Relaxed surfaces of CsScO2 (P63/mmc)

Miller indices refer to the conventional cell with roughly a = 3.3 Å, c = 13.6 Å. A slab's termination, or an adsorbate's site, needn't be the most stable one. Unless it was free, the lattice is the bulk crystal's, which may come from another functional.

A (0001) slab (4 Cs, 8 O and 4 Sc atoms), relaxed in r2SCAN:
16
Lattice="3.3266 0 0 0 5.7619 0 0 0 29.7544" pbc="T T F"
Cs 1.663 4.921 8.466
O 0 3.878 10.438
O 1.663 0.906 10.52
Sc 1.663 2.83 11.457
Sc 0 0.002 11.576
O 0 1.93 12.541
O 1.663 4.769 12.589
Cs 0 3.813 14.795
Cs 1.663 0.932 14.959
O 0 1.888 17.166
O 1.663 4.811 17.214
Sc 1.663 2.883 18.178
Sc 0 5.711 18.298
O 0 3.786 19.235
O 1.663 0.997 19.316
Cs 0 2.04 21.289

A (0001) slab (8 Cs, 16 O and 8 Sc atoms), relaxed in r2SCAN with the first 18 atoms held:
32
Lattice="3.3266 0 0 0 5.7619 0 0 0 43.1288" pbc="T T F"
Cs 1.663 0.96 14.877
Cs 0 3.841 14.877
O 0 1.921 17.177
O 1.663 4.802 17.177
Sc 0 0 18.221
Sc 1.663 2.881 18.221
O 1.663 0.96 19.265
O 0 3.841 19.265
Cs 0 1.921 21.564
Cs 1.663 4.802 21.564
O 1.663 0.96 23.864
O 0 3.841 23.864
Sc 0 0 24.908
Sc 1.663 2.881 24.908
O 0 1.921 25.952
O 1.663 4.802 25.952
Cs 1.663 0.96 28.252
Cs 0 3.841 28.252
Cs 1.663 4.937 8.469
O 0 3.894 10.445
O 1.663 0.919 10.526
Sc 1.663 2.851 11.471
Sc 0 0.011 11.576
O 0 1.944 12.549
O 1.663 4.782 12.596
O 0 1.901 30.533
O 1.663 4.825 30.58
Sc 1.663 2.892 31.553
Sc 0 5.732 31.658
O 0 3.8 32.603
O 1.663 1.013 32.683
Cs 0 2.057 34.66
